Relaxed structures from a DFT study of these cases:
- bis(ethylcyclopentadienyl)ruthenium adsorbed on a full inhibitor layer of pyridine (bound by pyridine + H* → C5H6N*; 1.4 per nm²) on amorphous TiO2 with 4.1 OH per nm²
- the reaction O-H* + Ru(EtCp)2 → O-Ru(EtCp)* + EtCpH (Ru(EtCp)2 = bis(ethylcyclopentadienyl)ruthenium) at a full inhibitor layer of pyridine (bound by pyridine + H* → C5H6N*; 1.4 per nm²) on amorphous TiO2 with 4.1 OH per nm²
- the reaction [C5H5N]H* + Ru(EtCp)2 → [C5H5N]Ru(EtCp)* + EtCpH (Ru(EtCp)2 = bis(ethylcyclopentadienyl)ruthenium) at a full inhibitor layer of pyridine (bound by pyridine + H* → C5H6N*; 1.4 per nm²) on amorphous TiO2 with 4.1 OH per nm²
- bis(ethylcyclopentadienyl)ruthenium adsorbed on a full inhibitor layer of pyridine (bound by pyridine + H* → C5H6N*; 1.4 per nm²), less one molecule per cell, on amorphous TiO2 with 4.1 OH per nm²
- the reaction O-H* + Ru(EtCp)2 → O-Ru(EtCp)* + EtCpH (Ru(EtCp)2 = bis(ethylcyclopentadienyl)ruthenium) at a full inhibitor layer of pyridine (bound by pyridine + H* → C5H6N*; 1.4 per nm²), less one molecule per cell, on amorphous TiO2 with 4.1 OH per nm²
- the reaction [C5H5N]H* + Ru(EtCp)2 → [C5H5N]Ru(EtCp)* + EtCpH (Ru(EtCp)2 = bis(ethylcyclopentadienyl)ruthenium) at a full inhibitor layer of pyridine (bound by pyridine + H* → C5H6N*; 1.4 per nm²), less one molecule per cell, on amorphous TiO2 with 4.1 OH per nm²

They can include metastable forms and reference structures, such as a clean host or a free molecule. Learned potentials proposed many of the starting structures, and made any amorphous part.

A slab (C24H34N2O75RuTi36), relaxed in r2SCAN+rVV10 with the first 47 atoms held:
172
Lattice="13 0 0 -6.5 11.2583 0 0 0 30" pbc="T T F"
O 7.145 3.862 6
O -3.152 5.491 6.403
O 4.19 3.112 6.476
O 3.922 0.177 6.751
Ti 8.773 4.061 6.781
O -2.293 8.465 6.923
O 9.6 2.466 7.042
Ti 5.65 3.967 7.07
Ti -2.344 6.75 7.475
Ti 3.905 1.723 7.724
O 5.365 5.664 7.66
Ti -2.189 10.043 7.885
O -0.652 6.258 7.987
Ti 9.406 1.253 8.396
O 8.118 4.448 8.43
O 4.618 8.38 8.356
O 4.009 11.092 8.418
O 5.609 2.754 8.466
O 7.615 0.843 8.588
O 2.293 1.978 8.579
O -0.467 9.516 8.633
O -3.709 9.711 8.83
Ti 5.281 6.845 9.042
O 4.681 0.531 9.054
O -3.212 6.684 9.059
O 7.301 7.459 9.077
O 1.489 4.777 9.332
O 6.505 10.214 9.357
Ti 4.756 9.804 9.48
Ti 6.247 1.338 9.596
Ti 8.244 5.801 9.605
Ti 0.101 5.889 9.558
Ti -5.105 9.102 9.731
O 9.809 2.031 9.945
O 3.756 6.204 9.909
Ti 1.299 1.832 10.098
Ti 0.307 9.35 10.187
O 2.165 9.78 10.227
O -0.526 1.768 10.281
O 6.402 5.481 10.282
O 0.693 7.411 10.531
Ti 2.87 4.807 10.566
O -1.097 5.112 10.661
O 4.293 3.589 10.766
O 5.373 8.192 10.752
O -0.17 11.157 10.923
O 1.778 0.325 10.963
O 6.78 2.572 11.079
Ti 10.988 1.44 11.214
O 8.904 5.06 11.163
O 1.802 3.084 11.324
O -1.393 9.001 11.269
O 4.39 10.727 11.278
Ti 5.807 4.259 11.44
O -4.371 8.816 11.438
Ti -2.45 4.981 11.849
Ti 2.67 10.146 11.955
O 8.78 0.758 12.142
O 10.708 3.098 12.133
O 2.008 5.459 12.12
Ti 1.546 7.267 12.269
O 4.708 5.586 12.398
Ti 5.061 7.511 12.365
O 3.143 8.144 12.351
Ti -2.817 8.61 12.356
O 0.944 9.376 12.424
O -2.458 6.791 12.554
Ti 2.128 0.039 12.709
Ti 7.467 1.858 12.682
Ti -0.719 10.394 12.652
O -2.689 10.626 12.796
O 6.81 7.011 12.964
O 11.822 1.216 13.125
Ti 1.845 3.427 13.181
O 6.359 3.885 13.315
O 6.297 0.735 13.492
O 2.097 1.633 13.503
O 5.367 8.89 13.623
O -5.643 10.307 13.593
O -2.255 4.775 13.817
O 0.612 6.946 13.771
Ti -1.467 3.009 13.879
O -1.175 9.038 13.903
O 0.258 3.608 13.984
Ti 7.269 8.347 14.04
O 3.357 10.494 14.026
Ti 5.387 10.801 13.989
O 8.421 2.636 14.137
O -3.825 8.202 14.086
O 3.261 3.916 14.246
Ti 4.755 4.899 14.209
Ti -2.961 6.468 14.436
O 4.273 6.589 14.724
H 7.069 0.524 15.041
Ti 7.487 4.189 15.033
O 8.468 5.687 15.024
Ti -0.181 7.936 15.026
O 10.824 2.523 15.457
O 1.007 9.242 15.546
O -1.727 6.985 15.609
Ti 2.563 10.172 15.627
O 5.733 11.1 15.621
O 7.786 0.531 15.706
O 5.854 4.567 15.688
Ti 9.098 1.971 15.808
O 6.688 8.031 15.75
H 2.097 1.943 15.888
Ti 4.915 7.644 16.066
H -5.683 11.238 16.136
C 2.608 1.043 16.192
H 4.572 1.864 16.216
C 3.974 0.977 16.384
O 3.66 8.916 16.379
N -4.65 11.208 16.368
H 10.851 0.287 16.611
O 8.217 3.309 16.552
O 0.798 6.975 16.672
O 9.879 0.385 16.759
H -0.707 3.889 16.79
H 0.935 5.974 16.846
H 1.65 7.41 16.81
C -4.129 10.034 16.763
C -1.958 11.029 16.781
H -4.827 9.213 16.86
H -0.884 10.956 16.919
C -2.774 9.921 16.992
H 8.18 6.642 17.349
H -2.376 8.963 17.3
C 0.165 3.622 17.376
N 1.183 4.485 17.361
O 4.841 6.696 17.6
H 3.093 4.928 18.005
H 5.614 6.251 17.987
H -0.652 1.772 18.082
C 0.198 2.443 18.109
C 2.283 4.204 18.068
H 10.061 4.734 18.164
H 5.934 3.932 18.296
H -1.802 6.054 18.304
H 6.834 1.466 18.39
C 8.301 6.892 18.395
C 2.392 3.06 18.847
H 6.604 8.313 18.782
C 1.325 2.17 18.873
H 8.776 2.933 18.886
C -2.551 5.48 18.866
H 8.193 0.508 18.979
C 7.47 7.784 19.15
C 7.464 1.27 19.261
C 6.114 4.149 19.341
C -3.67 6.394 19.258
H 3.298 2.881 19.414
H 1.378 1.268 19.473
C 8.161 2.556 19.707
H -1.143 4.083 19.748
H 4.466 5.583 19.872
Ru 7.367 5.793 20.032
H 6.83 0.87 20.056
C 7.181 3.605 20.132
C -1.893 4.806 20.064
C 5.335 5.018 20.175
H 8.836 2.346 20.542
C -3.881 6.981 20.549
C 7.978 7.837 20.483
H 10.361 4.287 20.669
H -1.393 5.538 20.702
H 7.571 8.418 21.296
C 7.053 4.158 21.446
H -3.28 6.805 21.427
C 5.921 5.026 21.475
H 7.708 3.938 22.277
H 5.565 5.582 22.328

A slab (C24H34N2O75RuTi36), relaxed in r2SCAN+rVV10 with the first 47 atoms held:
172
Lattice="13 0 0 -6.5 11.2583 0 0 0 30" pbc="T T F"
O 7.145 3.862 6
O -3.152 5.491 6.403
O 4.19 3.112 6.476
O 3.922 0.177 6.751
Ti 8.773 4.061 6.781
O -2.293 8.465 6.923
O 9.6 2.466 7.042
Ti 5.65 3.967 7.07
Ti -2.344 6.75 7.475
Ti 3.905 1.723 7.724
O 5.365 5.664 7.66
Ti -2.189 10.043 7.885
O -0.652 6.258 7.987
Ti 9.406 1.253 8.396
O 8.118 4.448 8.43
O 4.618 8.38 8.356
O 4.009 11.092 8.418
O 5.609 2.754 8.466
O 7.615 0.843 8.588
O 2.293 1.978 8.579
O -0.467 9.516 8.633
O -3.709 9.711 8.83
Ti 5.281 6.845 9.042
O 4.681 0.531 9.054
O -3.212 6.684 9.059
O 7.301 7.459 9.077
O 1.489 4.777 9.332
O 6.505 10.214 9.357
Ti 4.756 9.804 9.48
Ti 6.247 1.338 9.596
Ti 8.244 5.801 9.605
Ti 0.101 5.889 9.558
Ti -5.105 9.102 9.731
O 9.809 2.031 9.945
O 3.756 6.204 9.909
Ti 1.299 1.832 10.098
Ti 0.307 9.35 10.187
O 2.165 9.78 10.227
O -0.526 1.768 10.281
O 6.402 5.481 10.282
O 0.693 7.411 10.531
Ti 2.87 4.807 10.566
O -1.097 5.112 10.661
O 4.293 3.589 10.766
O 5.373 8.192 10.752
O -0.17 11.157 10.923
O 1.778 0.325 10.963
O 6.778 2.573 11.074
Ti 10.989 1.44 11.213
O 8.905 5.059 11.162
O 1.802 3.083 11.328
O -1.395 9.001 11.271
O 4.39 10.727 11.278
Ti 5.807 4.259 11.441
O -4.378 8.812 11.439
Ti -2.449 4.98 11.849
Ti 2.67 10.147 11.954
O 8.778 0.752 12.138
O 10.714 3.098 12.133
O 2.011 5.46 12.119
Ti 1.543 7.267 12.271
O 4.709 5.588 12.405
Ti 5.061 7.514 12.362
O 3.142 8.14 12.357
Ti -2.823 8.611 12.355
O 0.943 9.372 12.421
O -2.461 6.791 12.553
Ti 2.131 0.048 12.714
Ti 7.46 1.851 12.676
Ti -0.72 10.388 12.653
O -2.692 10.621 12.794
O 6.806 7.01 12.974
O 11.834 1.217 13.12
Ti 1.86 3.427 13.188
O 6.363 3.878 13.31
O 6.294 0.73 13.492
O 2.127 1.638 13.515
O 5.378 8.908 13.589
O -5.635 10.322 13.609
O -2.241 4.776 13.817
O 0.606 6.94 13.771
Ti -1.452 3.013 13.877
O -1.178 9.039 13.908
O 0.275 3.603 13.994
Ti 7.263 8.354 14.04
O 3.36 10.496 14.029
Ti 5.383 10.803 13.983
O 8.426 2.623 14.121
O -3.829 8.201 14.085
Ti 4.764 4.91 14.215
O 3.267 3.935 14.256
Ti -2.962 6.469 14.431
O 4.297 6.594 14.759
H 7.072 0.511 15.049
Ti 7.496 4.173 15.021
O 8.469 5.673 15.001
Ti -0.183 7.935 15.025
O 10.842 2.509 15.446
O 1.024 9.239 15.514
O -1.729 6.982 15.606
Ti 2.571 10.165 15.633
O 5.702 11.08 15.627
O 7.788 0.522 15.715
O 5.867 4.555 15.687
Ti 9.114 1.956 15.786
O 6.677 8.052 15.751
H 1.744 1.925 15.986
Ti 4.919 7.635 16.123
H -5.817 11.125 16.205
C 2.361 1.083 16.267
H 4.232 2.104 16.253
C 3.731 1.158 16.424
O 3.657 8.904 16.403
N -4.775 11.174 16.443
O 8.253 3.297 16.531
H 10.848 0.278 16.625
O 0.768 7.02 16.699
C 4.432 0.01 16.774
O 9.876 0.383 16.772
H 1.641 7.412 16.826
C -4.124 10.051 16.789
H 5.511 0.043 16.883
H -0.999 4.132 16.944
H -4.73 9.159 16.882
H 0.82 6.03 16.969
C -2.757 10.074 16.971
H 7.816 6.578 17.199
H -2.251 9.155 17.239
C -0.167 3.787 17.548
N 0.917 4.566 17.561
O 4.873 6.707 17.67
H 5.196 4.004 17.993
H 9.753 4.922 18.028
H 5.595 6.137 17.996
H -1.133 1.992 18.211
H 2.841 4.853 18.242
C 8.16 6.472 18.216
C -0.236 2.597 18.259
C 1.982 4.188 18.274
H 7.246 2.381 18.515
C 9.202 5.603 18.658
C 0.863 2.215 19.017
C 1.997 3.019 19.021
C 5.649 3.867 18.964
C 6.74 2.991 19.245
C 7.673 7.186 19.357
H 6.872 7.913 19.355
H 0.839 1.296 19.593
H 2.883 2.753 19.584
H 9.012 1.268 19.666
Ru 7.348 5.05 19.676
H 9.762 2.825 20.015
C 9.359 5.785 20.065
C 5.293 4.53 20.184
H 4.509 5.263 20.303
C 9.316 1.939 20.472
C 8.408 6.761 20.51
C 7.075 3.105 20.631
H -2.929 5.275 20.699
H 10.082 1.425 21.056
C 6.17 4.057 21.208
C 8.135 2.333 21.353
H -4.082 9.336 21.385
H 7.684 1.427 21.778
C 8.29 7.319 21.891
H -2.766 8.288 21.907
H 7.248 7.589 22.085
C -3.812 8.543 22.085
H 8.483 2.927 22.203
H 6.162 4.364 22.244
H 8.556 6.546 22.617
H -3.898 8.94 23.098

A slab (C10H16N2O75Ti36), relaxed in r2SCAN+rVV10 with the first 47 atoms held:
139
Lattice="13 0 0 -6.5 11.2583 0 0 0 27.5" pbc="T T F"
O 7.145 3.862 6
O -3.152 5.491 6.403
O 4.19 3.112 6.476
O 3.922 0.177 6.751
Ti 8.773 4.061 6.781
O -2.293 8.465 6.923
O 9.6 2.466 7.042
Ti 5.65 3.967 7.069
Ti -2.344 6.75 7.476
Ti 3.905 1.723 7.724
O 5.365 5.664 7.66
Ti -2.189 10.043 7.885
O -0.652 6.258 7.987
Ti 9.406 1.253 8.396
O 8.118 4.448 8.43
O 4.618 8.38 8.356
O 4.009 11.092 8.418
O 5.609 2.754 8.466
O 7.615 0.843 8.588
O 2.293 1.978 8.579
O -0.467 9.516 8.633
O -3.709 9.711 8.83
Ti 5.281 6.845 9.042
O 4.681 0.531 9.054
O -3.212 6.684 9.059
O 7.301 7.459 9.077
O 1.489 4.777 9.332
O 6.505 10.214 9.357
Ti 4.756 9.804 9.48
Ti 6.247 1.338 9.596
Ti 8.244 5.801 9.605
Ti 0.101 5.889 9.558
Ti -5.105 9.102 9.731
O 9.809 2.031 9.945
O 3.756 6.204 9.909
Ti 1.299 1.832 10.098
Ti 0.307 9.35 10.187
O 2.165 9.78 10.227
O -0.526 1.768 10.281
O 6.402 5.481 10.282
O 0.693 7.411 10.531
Ti 2.87 4.807 10.566
O -1.097 5.112 10.661
O 4.293 3.589 10.766
O 5.373 8.192 10.752
O -0.17 11.157 10.923
O 1.778 0.325 10.963
O 6.789 2.583 11.073
Ti 10.988 1.412 11.197
O 8.89 5.04 11.155
O 1.8 3.079 11.333
O -1.351 8.98 11.346
O 4.399 10.718 11.267
Ti 5.809 4.264 11.444
O -4.437 8.734 11.433
Ti -2.455 4.945 11.819
Ti 2.686 10.084 11.964
O 10.667 3.059 12.133
O 1.993 5.452 12.127
O 8.798 0.708 12.156
Ti -2.876 8.576 12.287
O 4.702 5.601 12.395
Ti 1.481 7.268 12.364
Ti 5.074 7.528 12.373
O 3.138 8.129 12.405
O 0.947 9.377 12.431
O -2.457 6.773 12.488
Ti 2.2 0.136 12.72
Ti 7.501 1.835 12.653
Ti -0.717 10.417 12.668
O -2.685 10.566 12.759
O 6.831 6.991 12.962
O 11.926 1.242 13.066
Ti 1.893 3.479 13.182
O 6.348 3.918 13.333
O 6.287 0.78 13.46
O 5.492 8.949 13.539
O 2.269 1.716 13.551
O -5.532 10.382 13.587
Ti -1.441 2.99 13.843
O -2.179 4.759 13.762
O 0.577 6.971 13.855
Ti 7.355 8.384 13.943
O 0.302 3.623 14.007
O -3.721 8.223 14.031
O 3.509 10.506 14.019
Ti 5.474 10.845 13.954
O 8.412 2.603 14.129
Ti 4.803 4.964 14.208
O -1.004 9.382 14.214
O 3.219 4.114 14.298
Ti -2.927 6.433 14.372
O 4.439 6.687 14.744
H 7.17 0.343 14.994
Ti 7.5 4.141 15.041
O 8.525 5.595 14.995
H 0.526 5.228 15.223
Ti -0.165 8.163 15.208
O 10.824 2.532 15.408
O 1.536 8.893 15.425
O -1.665 6.869 15.479
O 7.903 0.35 15.638
Ti 2.81 10.093 15.649
O 5.811 11.193 15.579
O 5.87 4.579 15.718
O 6.916 8.115 15.678
Ti 9.108 1.896 15.786
H 2.47 6.299 15.879
H 0.744 0.063 16.09
Ti 5.178 7.678 16.108
N 0.697 5.304 16.234
H 1.198 2.299 16.299
H -4.117 9.62 16.348
N 1.759 0.326 16.354
C 2.036 1.632 16.453
O 4.075 9.021 16.489
C -3.79 10.645 16.464
O 8.199 3.197 16.551
H -1.086 4.327 16.605
H 10.923 0.376 16.705
C 3.326 2.058 16.695
H 3.546 3.115 16.749
C 1.813 5.919 16.652
C -2.478 11.012 16.696
O 9.947 0.417 16.804
C 4.331 1.105 16.809
H -1.712 10.249 16.784
H 5.357 1.415 16.975
C -0.227 4.799 17.065
O -0.42 8.441 17.064
H 5.547 5.72 17.324
H -1.198 7.956 17.36
O 5.159 6.581 17.563
C 2.055 6.037 18.007
H 2.969 6.516 18.33
C -0.03 4.9 18.424
C 1.121 5.525 18.897
H -0.775 4.496 19.096
H 1.286 5.616 19.963

A slab (C24H34N2O75RuTi36), relaxed in r2SCAN+rVV10 with the first 47 atoms held:
172
Lattice="13 0 0 -6.5 11.2583 0 0 0 30" pbc="T T F"
O 7.145 3.862 6
O -3.152 5.491 6.403
O 4.19 3.112 6.476
O 3.922 0.177 6.751
Ti 8.773 4.061 6.781
O -2.293 8.465 6.923
O 9.6 2.466 7.042
Ti 5.65 3.967 7.07
Ti -2.344 6.75 7.475
Ti 3.905 1.723 7.724
O 5.365 5.664 7.66
Ti -2.189 10.043 7.885
O -0.652 6.258 7.987
Ti 9.406 1.253 8.396
O 8.118 4.448 8.43
O 4.618 8.38 8.356
O 4.009 11.092 8.418
O 5.609 2.754 8.466
O 7.615 0.843 8.588
O 2.293 1.978 8.579
O -0.467 9.516 8.633
O -3.709 9.711 8.83
Ti 5.281 6.845 9.042
O 4.681 0.531 9.054
O -3.212 6.684 9.059
O 7.301 7.459 9.077
O 1.489 4.777 9.332
O 6.505 10.214 9.357
Ti 4.756 9.804 9.48
Ti 6.247 1.338 9.596
Ti 8.244 5.801 9.605
Ti 0.101 5.889 9.558
Ti -5.105 9.102 9.731
O 9.809 2.031 9.945
O 3.756 6.204 9.909
Ti 1.299 1.832 10.098
Ti 0.307 9.35 10.187
O 2.165 9.78 10.227
O -0.526 1.768 10.281
O 6.402 5.481 10.282
O 0.693 7.411 10.531
Ti 2.87 4.807 10.566
O -1.097 5.112 10.661
O 4.293 3.589 10.766
O 5.373 8.192 10.752
O -0.17 11.157 10.923
O 1.778 0.325 10.963
O 6.797 2.588 11.066
Ti 10.986 1.404 11.195
O 8.9 5.047 11.156
O 1.804 3.076 11.328
O -1.342 8.973 11.349
O 4.408 10.707 11.27
Ti 5.811 4.261 11.441
O -4.436 8.709 11.433
Ti -2.445 4.945 11.824
Ti 2.692 10.055 11.965
O 10.684 3.06 12.13
O 1.991 5.44 12.143
O 8.82 0.701 12.152
Ti -2.867 8.57 12.277
O 4.706 5.592 12.406
Ti 1.45 7.271 12.42
Ti 5.062 7.516 12.364
O 3.145 8.118 12.417
O 0.953 9.381 12.44
O -2.43 6.769 12.504
Ti 7.527 1.831 12.63
Ti 2.201 0.142 12.709
Ti -0.712 10.415 12.672
O -2.694 10.559 12.733
O 6.839 6.974 12.952
O 11.899 1.219 13.073
Ti 1.909 3.496 13.177
O 6.372 3.921 13.335
O 6.31 0.792 13.453
O 2.298 1.724 13.527
O 5.495 8.917 13.547
O -5.542 10.371 13.557
Ti -1.423 2.974 13.835
O -2.156 4.754 13.777
O 0.606 7.05 13.918
Ti 7.372 8.37 13.909
Ti 5.456 10.808 13.94
O 0.312 3.584 13.982
O -3.696 8.218 14.038
O 3.482 10.434 14.015
O 8.457 2.608 14.101
Ti 4.83 4.953 14.218
O -1.013 9.45 14.218
O 3.256 4.105 14.304
Ti -2.879 6.43 14.389
O 4.488 6.674 14.779
H 7.217 0.363 14.889
Ti 7.536 4.136 15.021
O 8.567 5.591 15.006
H 0.66 5.869 15.095
O 10.859 2.514 15.423
H -3.527 9.953 15.437
O -1.636 6.867 15.534
Ti -0.355 8.361 15.497
O 7.923 0.342 15.569
O 5.798 11.125 15.566
Ti 9.141 1.879 15.746
O 5.917 4.563 15.729
O 6.964 8.13 15.662
O 1.477 8.861 15.685
Ti 2.797 10.04 15.658
C -3.491 10.963 15.827
H -1.38 11.135 15.799
H -5.6 11.122 15.902
C 4.196 0.387 16.019
H 2.585 6.663 15.991
N 1.844 0.299 16.115
N 0.874 5.535 16.08
Ti 5.24 7.687 16.108
H -0.858 4.414 16.215
C 4.16 1.691 16.481
O 8.213 3.154 16.53
O 4.077 8.984 16.507
C 1.778 1.56 16.56
H 5.076 2.26 16.607
C 1.991 6.025 16.632
H 10.915 0.313 16.687
H 0.777 1.943 16.702
C 0.028 4.735 16.742
O 9.939 0.371 16.789
C 2.933 2.285 16.757
O -0.913 9.005 17.012
H 2.878 3.311 17.083
H -3.163 8.583 17.133
H 5.666 5.732 17.288
O 5.297 6.589 17.575
H 8.758 5.982 17.733
H 0.896 11.213 17.669
H -1.788 6.304 17.78
C 2.314 5.707 17.939
C 0.31 4.376 18.044
C -3.44 8.67 18.183
H 1.78 8.713 18.19
H 9.548 4.519 18.288
H 3.24 6.095 18.348
H -4.513 8.428 18.267
C 9.353 5.561 18.545
H -3.415 10.956 18.466
H -0.377 3.728 18.57
C 1.461 4.872 18.648
C 0.814 10.698 18.614
C -2.342 6.341 18.722
C -3.073 9.992 18.813
C 1.278 9.36 18.893
C -2.587 7.767 19.049
Ru -0.929 9.466 19.048
H 8.748 5.585 19.456
H -1.718 5.887 19.5
H 1.697 4.598 19.67
C 0.184 11.195 19.779
H 6.236 0.912 19.891
C 0.931 9.029 20.223
C -2.713 9.769 20.166
H 0.975 6.915 20.309
C -2.385 8.376 20.292
H 3.36 7.719 20.358
C 0.233 10.158 20.767
C 1.266 7.76 20.936
H -2.695 10.5 20.961
H -2.008 7.889 21.182
C 2.757 7.67 21.266
H 2.988 6.735 21.781
H -0.172 10.211 21.768
H 0.672 7.692 21.852
H 3.066 8.495 21.91

A slab (C17H24N2O75RuTi36), relaxed in r2SCAN+rVV10 with the first 47 atoms held:
155
Lattice="13 0 0 -6.5 11.2583 0 0 0 30" pbc="T T F"
O 7.145 3.862 6
O -3.152 5.491 6.403
O 4.19 3.112 6.476
O 3.922 0.177 6.751
Ti 8.773 4.061 6.781
O -2.293 8.465 6.923
O 9.6 2.466 7.042
Ti 5.65 3.967 7.07
Ti -2.344 6.75 7.475
Ti 3.905 1.723 7.724
O 5.365 5.664 7.66
Ti -2.189 10.043 7.885
O -0.652 6.258 7.987
Ti 9.406 1.253 8.396
O 8.118 4.448 8.43
O 4.618 8.38 8.356
O 4.009 11.092 8.418
O 5.609 2.754 8.466
O 7.615 0.843 8.588
O 2.293 1.978 8.579
O -0.467 9.516 8.633
O -3.709 9.711 8.83
Ti 5.281 6.845 9.042
O 4.681 0.531 9.054
O -3.212 6.684 9.059
O 7.301 7.459 9.077
O 1.489 4.777 9.332
O 6.505 10.214 9.357
Ti 4.756 9.804 9.48
Ti 6.247 1.338 9.596
Ti 8.244 5.801 9.605
Ti 0.101 5.889 9.558
Ti -5.105 9.102 9.731
O 9.809 2.031 9.945
O 3.756 6.204 9.909
Ti 1.299 1.832 10.098
Ti 0.307 9.35 10.187
O 2.165 9.78 10.227
O -0.526 1.768 10.281
O 6.402 5.481 10.282
O 0.693 7.411 10.531
Ti 2.87 4.807 10.566
O -1.097 5.112 10.661
O 4.293 3.589 10.766
O 5.373 8.192 10.752
O -0.17 11.157 10.923
O 1.778 0.325 10.963
O 6.798 2.589 11.063
O 8.873 5.022 11.148
Ti 10.987 1.396 11.19
O 1.804 3.084 11.322
O 4.407 10.7 11.271
Ti 5.811 4.262 11.44
O -4.46 8.75 11.44
O -1.327 8.976 11.379
Ti -2.463 4.926 11.796
Ti 2.687 10.078 11.965
O 10.67 3.047 12.114
O 1.992 5.45 12.138
O 8.825 0.7 12.162
Ti -2.885 8.574 12.261
O 4.706 5.606 12.394
O -2.478 6.768 12.445
Ti 1.496 7.278 12.403
Ti 5.085 7.528 12.372
O 3.151 8.126 12.406
O 0.962 9.375 12.45
Ti 7.52 1.836 12.631
Ti 2.206 0.123 12.718
Ti -0.709 10.415 12.706
O -2.678 10.542 12.774
O 6.85 6.996 12.944
O 11.907 1.222 13.056
Ti 1.906 3.486 13.166
O 6.343 3.923 13.33
O 6.3 0.806 13.446
O 2.289 1.712 13.517
O 5.507 8.941 13.55
O -5.535 10.388 13.598
O -2.165 4.761 13.723
Ti -1.424 2.988 13.814
Ti 7.374 8.389 13.923
O 0.317 3.596 13.974
O 0.718 7.053 13.969
O -3.696 8.229 14.011
Ti 5.456 10.842 13.962
O 8.433 2.635 14.09
O 3.513 10.469 14.088
Ti 4.806 4.959 14.202
O 3.241 4.086 14.304
Ti -2.925 6.429 14.327
O -0.916 9.498 14.312
O 4.439 6.684 14.749
H 7.217 0.351 14.955
Ti 7.504 4.148 15.021
O 8.537 5.592 14.973
H 0.468 5.643 15.219
Ti -0.23 8.194 15.337
O 10.838 2.575 15.382
O -1.625 6.841 15.393
O 12.317 0.01 15.572
O 7.955 0.374 15.594
Ti 9.127 1.921 15.738
O 5.88 4.594 15.714
O 6.959 8.07 15.661
O 1.549 8.882 15.84
Ti 2.891 10.109 15.792
H 2.57 6.176 15.935
H 0.698 0.294 16.104
H 1.714 2.428 16.069
Ti 5.235 7.64 16.102
N 0.713 5.32 16.17
C 2.34 1.589 16.339
N 1.735 0.397 16.397
H -1.16 4.493 16.438
H 4.182 2.661 16.49
O 8.197 3.194 16.525
O 4.229 9.05 16.506
H 11.016 0.474 16.556
C 3.698 1.696 16.574
C 1.946 5.603 16.609
H -4.678 9.615 16.669
C -4.094 10.528 16.681
O 10.046 0.495 16.772
C 4.415 0.541 16.861
C -0.192 4.645 16.893
C -2.739 10.572 16.931
H 5.49 0.583 17.012
O -0.569 8.422 17.082
H -2.188 9.661 17.141
H 5.63 5.702 17.307
O 5.23 6.551 17.574
Ru 1.019 9.297 17.832
C 2.344 5.153 17.853
C 0.158 4.178 18.141
H 3.343 5.394 18.19
H 7.981 0.793 18.482
C 1.441 4.429 18.62
H -0.569 3.626 18.719
H 3.601 10.405 18.747
C 1.469 11.063 18.918
C 2.592 10.198 19.063
H 3.722 7.629 19.194
C 0.313 10.409 19.485
H -0.688 10.813 19.537
H 1.733 4.064 19.597
C 2.133 8.972 19.628
C 0.727 9.124 19.923
H 2.356 6.909 20.043
C 2.985 7.802 19.982
H 0.091 8.353 20.334
C 3.7 8.02 21.319
H 4.35 8.895 21.267
H 4.317 7.157 21.572
H 2.985 8.182 22.127
